Relaxed crystal structures

LiSrGaAl2N4 (P-1), relaxed in r2SCAN:
{"group": "P-1", "cell": {"a": 5.902, "b": 7.529, "c": 9.956, "alpha": 83.93, "beta": 76.69, "gamma": 79.49}, "sites": [["Sr", "2i", 0.0012, 0.133, 0.1269], ["Sr", "2i", 0.0231, 0.383, 0.3711], ["Li", "2i", 0.5356, 0.6767, 0.886], ["Li", "2i", 0.7947, 0.8151, 0.3545], ["Ga", "2i", 0.5595, 0.1977, 0.3688], ["Ga", "2i", 0.8257, 0.2946, 0.8522], ["Al", "2i", 0.5515, 0.9536, 0.1228], ["Al", "2i", 0.531, 0.441, 0.6242], ["Al", "2i", 0.8218, 0.5576, 0.1003], ["Al", "2i", 0.8271, 0.0608, 0.602], ["N", "2i", 0.6241, 0.9199, 0.7226], ["N", "2i", 0.6473, 0.1298, 0.9739], ["N", "2i", 0.6561, 0.4132, 0.2362], ["N", "2i", 0.6328, 0.6398, 0.4931], ["N", "2i", 0.158, 0.4691, 0.0898], ["N", "2i", 0.1971, 0.7068, 0.3388], ["N", "2i", 0.1486, 0.9364, 0.5909], ["N", "2i", 0.176, 0.2052, 0.8563]]}

Li3Sr3MgGa5Al8N16 (P1), relaxed in r2SCAN:
{"group": "P1", "cell": {"a": 5.909, "b": 7.578, "c": 10.006, "alpha": 83.57, "beta": 76.52, "gamma": 79.36}, "sites": [["Ga", "1a", 0.01, 0.115, 0.112], ["Sr", "1a", 0.9477, 0.8615, 0.8914], ["Sr", "1a", -0.0253, 0.3672, 0.3762], ["Sr", "1a", 0.9338, 0.617, 0.6357], ["Li", "1a", 0.4871, 0.6747, 0.9023], ["Mg", "1a", 0.4292, 0.3197, 0.1312], ["Li", "1a", 0.7455, 0.8221, 0.3713], ["Li", "1a", 0.1575, 0.1869, 0.6584], ["Ga", "1a", 0.5267, 0.1992, 0.3874], ["Ga", "1a", 0.3938, 0.8031, 0.6481], ["Ga", "1a", 0.7828, 0.2915, 0.8688], ["Ga", "1a", 0.1147, 0.7195, 0.1687], ["Al", "1a", 0.5129, 0.9529, 0.1412], ["Al", "1a", 0.4017, 0.0447, 0.8916], ["Al", "1a", 0.4837, 0.4422, 0.6405], ["Al", "1a", 0.4138, 0.5652, 0.3953], ["Al", "1a", 0.7826, 0.5487, 0.1185], ["Al", "1a", 0.1281, 0.4432, 0.9155], ["Al", "1a", 0.7817, 0.0596, 0.6248], ["Al", "1a", 0.1221, 0.9485, 0.412], ["N", "1a", 0.5796, 0.9143, 0.7436], ["N", "1a", 0.3433, 0.0862, 0.2933], ["N", "1a", 0.5905, 0.1323, 0.9877], ["N", "1a", 0.2985, 0.8808, 0.0459], ["N", "1a", 0.5948, 0.4236, 0.2559], ["N", "1a", 0.2927, 0.5865, 0.78], ["N", "1a", 0.5831, 0.6416, 0.5106], ["N", "1a", 0.3192, 0.3628, 0.5235], ["N", "1a", 0.1261, 0.482, 0.1012], ["N", "1a", 0.7907, 0.524, 0.9317], ["N", "1a", 0.1459, 0.7159, 0.3565], ["N", "1a", 0.7531, 0.2928, 0.6811], ["N", "1a", 0.1062, 0.9394, 0.6072], ["N", "1a", 0.8002, 0.0635, 0.4381], ["N", "1a", 0.1286, 0.204, 0.875], ["N", "1a", 0.7726, 0.7844, 0.159]]}

KGaAl2Te4 (C2/c), relaxed in r2SCAN:
{"group": "C2/c", "cell": {"a": 11.783, "b": 11.905, "c": 16.357, "beta": 97.15}, "sites": [["K", "8f", 0.4888, 0.1599, 0.107], ["Ga", "8f", 0.1647, 0.008, 0.6172], ["Al", "8f", 0.3915, 0.1984, 0.8383], ["Al", "8f", 0.1439, 0.0517, 0.3393], ["Te", "4e", 0, 0.9161, 0.25], ["Te", "4e", 0, 0.4328, 0.25], ["Te", "8f", 0.2124, 0.4298, 0.0622], ["Te", "8f", 0.2603, 0.1713, 0.2445], ["Te", "8f", 0.4767, 0.3356, 0.5635]]}

Li3Sr4Mg3Ga4Al6N15 (P1), relaxed in r2SCAN:
{"group": "P1", "cell": {"a": 5.945, "b": 7.574, "c": 10.077, "alpha": 84.25, "beta": 77.36, "gamma": 78.51}, "sites": [["Ga", "1a", 0.582, 0.655, 0.89], ["Sr", "1a", 0.0016, 0.132, 0.1396], ["Sr", "1a", 1.0231, 0.8601, 0.8845], ["Sr", "1a", 0.0228, 0.3671, 0.3802], ["Sr", "1a", 1.0049, 0.6068, 0.6212], ["Li", "1a", 0.4564, 0.3091, 0.143], ["Li", "1a", 0.7964, 0.8097, 0.3598], ["Li", "1a", 0.1981, 0.1802, 0.6584], ["Ga", "1a", 0.5595, 0.1831, 0.384], ["Ga", "1a", 0.4553, 0.798, 0.6322], ["Mg", "1a", 0.8318, 0.2799, 0.8591], ["Ga", "1a", 0.1723, 0.6903, 0.1611], ["Al", "1a", 0.5619, 0.9531, 0.1306], ["Al", "1a", 0.4524, 0.032, 0.8875], ["Al", "1a", 0.5511, 0.4331, 0.6293], ["Al", "1a", 0.4704, 0.542, 0.3875], ["Mg", "1a", 0.8051, 0.5613, 0.1188], ["Mg", "1a", 0.2785, 0.3875, 0.921], ["Al", "1a", 0.8398, 0.0502, 0.6127], ["Al", "1a", 0.1746, 0.9265, 0.4069], ["N", "1a", 0.6421, 0.8995, 0.7369], ["N", "1a", 0.3731, 0.065, 0.2896], ["N", "1a", 0.6116, 0.1382, 0.9882], ["N", "1a", 0.3905, 0.8316, 0.0291], ["N", "1a", 0.6528, 0.3878, 0.2568], ["N", "1a", 0.3759, 0.587, 0.7754], ["N", "1a", 0.6396, 0.6303, 0.4992], ["N", "1a", 0.3686, 0.3532, 0.5234], ["N", "1a", 0.1545, 0.4563, 0.113], ["N", "1a", 0.2021, 0.6946, 0.3499], ["N", "1a", 0.8182, 0.2836, 0.6606], ["N", "1a", 0.1607, 0.9244, 0.5977], ["N", "1a", 0.8488, 0.0432, 0.4257], ["N", "1a", 0.1687, 0.1688, 0.8695], ["N", "1a", 0.8477, 0.8178, 0.1484]]}

Li7Sr8Mg3Ga8Al14N31 (P1), relaxed in r2SCAN:
{"group": "P1", "cell": {"a": 11.842, "b": 7.55, "c": 10.022, "alpha": 84.32, "beta": 76.96, "gamma": 79.1}, "sites": [["Ga", "1a", 0.291, 0.655, 0.89], ["Sr", "1a", 0.5057, 0.1266, 0.1318], ["Sr", "1a", 0.5168, 0.8598, 0.882], ["Sr", "1a", 0.5157, 0.3682, 0.3751], ["Sr", "1a", 0.5084, 0.6063, 0.6183], ["Sr", "1a", 0.007, 0.1218, 0.1356], ["Sr", "1a", 0.0042, 0.8573, 0.8781], ["Sr", "1a", 0.0181, 0.3701, 0.377], ["Sr", "1a", 0.9942, 0.6061, 0.6339], ["Li", "1a", 0.2353, 0.3062, 0.127], ["Li", "1a", 0.404, 0.8066, 0.3572], ["Li", "1a", 0.6072, 0.1771, 0.6528], ["Li", "1a", 0.7786, 0.6708, 0.8867], ["Li", "1a", 0.7365, 0.3085, 0.1322], ["Li", "1a", 0.9039, 0.8039, 0.3599], ["Li", "1a", 0.1044, 0.1791, 0.6534], ["Mg", "1a", 0.4201, 0.2793, 0.8549], ["Mg", "1a", 0.4098, 0.5552, 0.1152], ["Mg", "1a", 0.6365, 0.4024, 0.9103], ["Ga", "1a", 0.2838, 0.1832, 0.3786], ["Ga", "1a", 0.2295, 0.8014, 0.6278], ["Ga", "1a", 0.5929, 0.6925, 0.1547], ["Ga", "1a", 0.7858, 0.1849, 0.3768], ["Ga", "1a", 0.7292, 0.7936, 0.6344], ["Ga", "1a", 0.9195, 0.2838, 0.8589], ["Ga", "1a", 0.092, 0.6895, 0.1565], ["Al", "1a", 0.2859, 0.9467, 0.1289], ["Al", "1a", 0.2319, 0.0402, 0.8846], ["Al", "1a", 0.2762, 0.4304, 0.6291], ["Al", "1a", 0.237, 0.5426, 0.3858], ["Al", "1a", 0.4242, 0.0503, 0.6081], ["Al", "1a", 0.5929, 0.9284, 0.4025], ["Al", "1a", 0.7824, 0.9431, 0.1285], ["Al", "1a", 0.7306, 0.03, 0.8837], ["Al", "1a", 0.774, 0.4349, 0.6266], ["Al", "1a", 0.7436, 0.5469, 0.3791], ["Al", "1a", 0.9167, 0.5476, 0.1051], ["Al", "1a", 0.0963, 0.426, 0.9101], ["Al", "1a", 0.9192, 0.0509, 0.609], ["Al", "1a", 0.0911, 0.9264, 0.4043], ["N", "1a", 0.3201, 0.9015, 0.7335], ["N", "1a", 0.1897, 0.0652, 0.2849], ["N", "1a", 0.3213, 0.1224, 0.9859], ["N", "1a", 0.1913, 0.8382, 0.0251], ["N", "1a", 0.3266, 0.3892, 0.2526], ["N", "1a", 0.1871, 0.575, 0.7815], ["N", "1a", 0.3198, 0.6307, 0.4996], ["N", "1a", 0.1853, 0.3522, 0.521], ["N", "1a", 0.585, 0.4544, 0.108], ["N", "1a", 0.6074, 0.6954, 0.3459], ["N", "1a", 0.4115, 0.2845, 0.6565], ["N", "1a", 0.584, 0.9281, 0.593], ["N", "1a", 0.429, 0.0444, 0.4196], ["N", "1a", 0.5915, 0.175, 0.8631], ["N", "1a", 0.4252, 0.8083, 0.1502], ["N", "1a", 0.8233, 0.9062, 0.7288], ["N", "1a", 0.6954, 0.068, 0.2838], ["N", "1a", 0.8268, 0.125, 0.9798], ["N", "1a", 0.6892, 0.852, 0.0321], ["N", "1a", 0.8383, 0.4003, 0.241], ["N", "1a", 0.6789, 0.5875, 0.7607], ["N", "1a", 0.8272, 0.6279, 0.4953], ["N", "1a", 0.6925, 0.3511, 0.5108], ["N", "1a", 0.0839, 0.455, 0.0979], ["N", "1a", 0.9312, 0.5206, 0.9139], ["N", "1a", 0.1033, 0.6945, 0.3452], ["N", "1a", 0.9077, 0.283, 0.6687], ["N", "1a", 0.0813, 0.9254, 0.5968], ["N", "1a", 0.931, 0.0515, 0.4176], ["N", "1a", 0.0929, 0.1899, 0.8648], ["N", "1a", 0.9215, 0.7866, 0.1466]]}

Li7Sr8Mg2MnGa8Al14N31 (P1), relaxed in r2SCAN:
{"group": "P1", "cell": {"a": 11.85, "b": 7.556, "c": 10.023, "alpha": 84.43, "beta": 76.92, "gamma": 79.27}, "sites": [["Ga", "1a", 0.291, 0.655, 0.89], ["Sr", "1a", 0.5055, 0.1436, 0.1198], ["Sr", "1a", 0.5083, 0.8738, 0.8818], ["Sr", "1a", 0.5125, 0.3872, 0.3598], ["Sr", "1a", 0.5008, 0.6251, 0.6137], ["Sr", "1a", 0.0023, 0.129, 0.1271], ["Sr", "1a", 0.0041, 0.8656, 0.8722], ["Sr", "1a", 0.0127, 0.3803, 0.3777], ["Sr", "1a", 0.9937, 0.6183, 0.6282], ["Li", "1a", 0.4137, 0.281, 0.8489], ["Li", "1a", 0.4031, 0.8177, 0.349], ["Li", "1a", 0.4134, 0.5662, 0.1179], ["Li", "1a", 0.7726, 0.6734, 0.8861], ["Li", "1a", 0.7366, 0.3194, 0.1203], ["Li", "1a", 0.9004, 0.815, 0.3554], ["Li", "1a", 0.1056, 0.1875, 0.6479], ["Mg", "1a", 0.2383, 0.3179, 0.1171], ["Mn", "1a", 0.5981, 0.2002, 0.6517], ["Mg", "1a", 0.6178, 0.4226, 0.9034], ["Ga", "1a", 0.2832, 0.1927, 0.3751], ["Ga", "1a", 0.2271, 0.8106, 0.6231], ["Ga", "1a", 0.5866, 0.7013, 0.1472], ["Ga", "1a", 0.7852, 0.1952, 0.3671], ["Ga", "1a", 0.727, 0.803, 0.6303], ["Ga", "1a", 0.9166, 0.2916, 0.8526], ["Ga", "1a", 0.0886, 0.7036, 0.1512], ["Al", "1a", 0.285, 0.9463, 0.1228], ["Al", "1a", 0.23, 0.05, 0.8783], ["Al", "1a", 0.277, 0.4407, 0.6231], ["Al", "1a", 0.2369, 0.5535, 0.3779], ["Al", "1a", 0.4181, 0.0637, 0.6006], ["Al", "1a", 0.5904, 0.9406, 0.3943], ["Al", "1a", 0.7804, 0.9492, 0.1229], ["Al", "1a", 0.7319, 0.0357, 0.8788], ["Al", "1a", 0.7715, 0.4473, 0.6222], ["Al", "1a", 0.7411, 0.5596, 0.3725], ["Al", "1a", 0.9145, 0.5559, 0.0995], ["Al", "1a", 0.093, 0.4369, 0.8994], ["Al", "1a", 0.918, 0.0605, 0.6028], ["Al", "1a", 0.0896, 0.9392, 0.3966], ["N", "1a", 0.3169, 0.919, 0.7238], ["N", "1a", 0.1871, 0.0811, 0.275], ["N", "1a", 0.3187, 0.1291, 0.9816], ["N", "1a", 0.1866, 0.849, 0.0182], ["N", "1a", 0.325, 0.3978, 0.2458], ["N", "1a", 0.1839, 0.5862, 0.773], ["N", "1a", 0.3184, 0.6419, 0.493], ["N", "1a", 0.1851, 0.3619, 0.5156], ["N", "1a", 0.5862, 0.4615, 0.1018], ["N", "1a", 0.6053, 0.7062, 0.3405], ["N", "1a", 0.4143, 0.2963, 0.6479], ["N", "1a", 0.5828, 0.9439, 0.5863], ["N", "1a", 0.4276, 0.0539, 0.4127], ["N", "1a", 0.5933, 0.1806, 0.8552], ["N", "1a", 0.4245, 0.8204, 0.1456], ["N", "1a", 0.8237, 0.9136, 0.7221], ["N", "1a", 0.6951, 0.0765, 0.2774], ["N", "1a", 0.8304, 0.1267, 0.9744], ["N", "1a", 0.6873, 0.8609, 0.0262], ["N", "1a", 0.8377, 0.4095, 0.2366], ["N", "1a", 0.6739, 0.5995, 0.7538], ["N", "1a", 0.8248, 0.6377, 0.49], ["N", "1a", 0.6914, 0.361, 0.5037], ["N", "1a", 0.0839, 0.4659, 0.0891], ["N", "1a", 0.9283, 0.5282, 0.9092], ["N", "1a", 0.1027, 0.7057, 0.3386], ["N", "1a", 0.9049, 0.2939, 0.6621], ["N", "1a", 0.0802, 0.9372, 0.589], ["N", "1a", 0.9293, 0.0623, 0.4111], ["N", "1a", 0.0911, 0.2002, 0.8581], ["N", "1a", 0.9192, 0.7926, 0.1427]]}

Li9Sr8MgGa8Al12Si2N31 (P1), relaxed in r2SCAN:
{"group": "P1", "cell": {"a": 11.787, "b": 7.525, "c": 9.969, "alpha": 84.44, "beta": 76.93, "gamma": 79.12}, "sites": [["Ga", "1a", 0.294, 0.652, 0.892], ["Sr", "1a", 0.4958, 0.1534, 0.1176], ["Sr", "1a", 0.5072, 0.8764, 0.8787], ["Sr", "1a", 0.51, 0.3794, 0.3631], ["Sr", "1a", 0.5002, 0.6103, 0.6192], ["Sr", "1a", -0.0007, 0.1303, 0.1305], ["Sr", "1a", -0.0054, 0.867, 0.8742], ["Sr", "1a", 0.0101, 0.382, 0.3729], ["Sr", "1a", 0.9846, 0.6186, 0.6298], ["Li", "1a", 0.412, 0.2751, 0.8488], ["Li", "1a", 0.3983, 0.813, 0.3543], ["Li", "1a", 0.4033, 0.5653, 0.1215], ["Li", "1a", 0.767, 0.676, 0.8867], ["Li", "1a", 0.7307, 0.3225, 0.1215], ["Li", "1a", 0.8938, 0.8156, 0.3551], ["Li", "1a", 0.0988, 0.1877, 0.6521], ["Li", "1a", 0.2346, 0.3252, 0.1147], ["Li", "1a", 0.5986, 0.1884, 0.6524], ["Mg", "1a", 0.611, 0.4235, 0.9043], ["Ga", "1a", 0.2807, 0.19, 0.3702], ["Ga", "1a", 0.2223, 0.812, 0.6274], ["Ga", "1a", 0.5804, 0.7029, 0.1488], ["Ga", "1a", 0.7781, 0.195, 0.3723], ["Ga", "1a", 0.7203, 0.8065, 0.6308], ["Ga", "1a", 0.9105, 0.2937, 0.8547], ["Ga", "1a", 0.0867, 0.6981, 0.1541], ["Si", "1a", 0.2822, 0.9549, 0.1223], ["Si", "1a", 0.2696, 0.4423, 0.6217], ["Al", "1a", 0.2256, 0.0487, 0.8819], ["Al", "1a", 0.2317, 0.5505, 0.3784], ["Al", "1a", 0.4141, 0.0619, 0.605], ["Al", "1a", 0.5835, 0.9383, 0.3986], ["Al", "1a", 0.7737, 0.952, 0.1246], ["Al", "1a", 0.7229, 0.0429, 0.8786], ["Al", "1a", 0.7654, 0.4455, 0.6233], ["Al", "1a", 0.7342, 0.5579, 0.3744], ["Al", "1a", 0.9107, 0.5575, 0.1002], ["Al", "1a", 0.09, 0.4327, 0.903], ["Al", "1a", 0.9131, 0.0624, 0.6035], ["Al", "1a", 0.0846, 0.9318, 0.3987], ["N", "1a", 0.3125, 0.9125, 0.7306], ["N", "1a", 0.1889, 0.0593, 0.2735], ["N", "1a", 0.3141, 0.1208, 0.9905], ["N", "1a", 0.1893, 0.8495, 0.0308], ["N", "1a", 0.3189, 0.3954, 0.2487], ["N", "1a", 0.1835, 0.5737, 0.7672], ["N", "1a", 0.3114, 0.6308, 0.5024], ["N", "1a", 0.1827, 0.363, 0.5243], ["N", "1a", 0.5773, 0.4656, 0.104], ["N", "1a", 0.5962, 0.7047, 0.3421], ["N", "1a", 0.3909, 0.2998, 0.6536], ["N", "1a", 0.5745, 0.9425, 0.5903], ["N", "1a", 0.4197, 0.0496, 0.4174], ["N", "1a", 0.5844, 0.185, 0.8555], ["N", "1a", 0.4084, 0.8231, 0.1504], ["N", "1a", 0.8184, 0.9164, 0.7235], ["N", "1a", 0.6881, 0.0761, 0.281], ["N", "1a", 0.8232, 0.1296, 0.9759], ["N", "1a", 0.679, 0.8633, 0.0283], ["N", "1a", 0.8324, 0.4102, 0.2369], ["N", "1a", 0.6703, 0.6004, 0.7563], ["N", "1a", 0.8184, 0.6394, 0.4904], ["N", "1a", 0.6838, 0.3609, 0.507], ["N", "1a", 0.0797, 0.4658, 0.0904], ["N", "1a", 0.9248, 0.5306, 0.9084], ["N", "1a", 0.0946, 0.6983, 0.345], ["N", "1a", 0.9021, 0.2953, 0.6623], ["N", "1a", 0.0766, 0.9373, 0.5906], ["N", "1a", 0.9262, 0.0624, 0.4111], ["N", "1a", 0.0859, 0.1956, 0.862], ["N", "1a", 0.9154, 0.7962, 0.1422]]}

Li8Sr8Mg2Ga8Al13SiN31 (P1), relaxed in r2SCAN:
{"group": "P1", "cell": {"a": 11.819, "b": 7.542, "c": 9.99, "alpha": 84.39, "beta": 76.91, "gamma": 79.26}, "sites": [["Ga", "1a", 0.291, 0.655, 0.89], ["Sr", "1a", 0.4948, 0.1707, 0.106], ["Sr", "1a", 0.5089, 0.8705, 0.8789], ["Sr", "1a", 0.5013, 0.3987, 0.3611], ["Sr", "1a", 0.4981, 0.6329, 0.6143], ["Sr", "1a", 0.0091, 0.1322, 0.1269], ["Sr", "1a", -0.0038, 0.8708, 0.8695], ["Sr", "1a", 0.0124, 0.3875, 0.3722], ["Sr", "1a", 0.9882, 0.6229, 0.6265], ["Li", "1a", 0.412, 0.2838, 0.8489], ["Li", "1a", 0.3908, 0.8312, 0.3487], ["Li", "1a", 0.4058, 0.5744, 0.1127], ["Li", "1a", 0.7608, 0.6686, 0.8887], ["Mg", "1a", 0.7311, 0.3289, 0.1117], ["Li", "1a", 0.902, 0.8161, 0.3527], ["Li", "1a", 0.1046, 0.1909, 0.6452], ["Li", "1a", 0.236, 0.3341, 0.1108], ["Mg", "1a", 0.5922, 0.2037, 0.6502], ["Li", "1a", 0.6054, 0.4359, 0.8945], ["Ga", "1a", 0.281, 0.2011, 0.3645], ["Ga", "1a", 0.2234, 0.8146, 0.6239], ["Ga", "1a", 0.5802, 0.714, 0.1465], ["Ga", "1a", 0.7824, 0.1983, 0.3702], ["Ga", "1a", 0.723, 0.81, 0.6276], ["Ga", "1a", 0.9159, 0.2967, 0.8483], ["Ga", "1a", 0.0902, 0.7027, 0.1512], ["Si", "1a", 0.2844, 0.9621, 0.1177], ["Al", "1a", 0.2289, 0.0546, 0.876], ["Al", "1a", 0.2727, 0.4449, 0.6222], ["Al", "1a", 0.2319, 0.5572, 0.3765], ["Al", "1a", 0.4142, 0.0708, 0.5968], ["Al", "1a", 0.5854, 0.9523, 0.3886], ["Al", "1a", 0.7775, 0.9509, 0.121], ["Al", "1a", 0.7241, 0.0485, 0.8756], ["Al", "1a", 0.7663, 0.455, 0.6241], ["Al", "1a", 0.7362, 0.5655, 0.3724], ["Al", "1a", 0.9144, 0.5632, 0.0981], ["Al", "1a", 0.0908, 0.4413, 0.9013], ["Al", "1a", 0.9163, 0.0686, 0.6], ["Al", "1a", 0.0883, 0.9371, 0.3963], ["N", "1a", 0.3147, 0.9239, 0.7222], ["N", "1a", 0.1921, 0.0632, 0.2695], ["N", "1a", 0.3142, 0.1291, 0.9867], ["N", "1a", 0.1905, 0.8577, 0.028], ["N", "1a", 0.3203, 0.4072, 0.2421], ["N", "1a", 0.1802, 0.5927, 0.7741], ["N", "1a", 0.3134, 0.6475, 0.4918], ["N", "1a", 0.1816, 0.3643, 0.5129], ["N", "1a", 0.5788, 0.4782, 0.0964], ["N", "1a", 0.6018, 0.7158, 0.3372], ["N", "1a", 0.41, 0.3019, 0.6473], ["N", "1a", 0.5807, 0.9565, 0.5793], ["N", "1a", 0.4233, 0.0623, 0.4083], ["N", "1a", 0.5868, 0.1882, 0.8519], ["N", "1a", 0.4113, 0.8323, 0.1439], ["N", "1a", 0.8195, 0.9261, 0.7186], ["N", "1a", 0.6918, 0.0923, 0.2699], ["N", "1a", 0.8265, 0.1351, 0.9739], ["N", "1a", 0.6817, 0.8692, 0.0249], ["N", "1a", 0.8308, 0.4167, 0.2317], ["N", "1a", 0.668, 0.6103, 0.7506], ["N", "1a", 0.8222, 0.6427, 0.4864], ["N", "1a", 0.6874, 0.3651, 0.5043], ["N", "1a", 0.0801, 0.47, 0.0899], ["N", "1a", 0.9237, 0.5323, 0.9089], ["N", "1a", 0.0946, 0.7057, 0.342], ["N", "1a", 0.903, 0.3018, 0.6592], ["N", "1a", 0.0773, 0.9428, 0.5881], ["N", "1a", 0.9293, 0.0693, 0.4071], ["N", "1a", 0.0894, 0.204, 0.857], ["N", "1a", 0.9181, 0.8001, 0.1399]]}
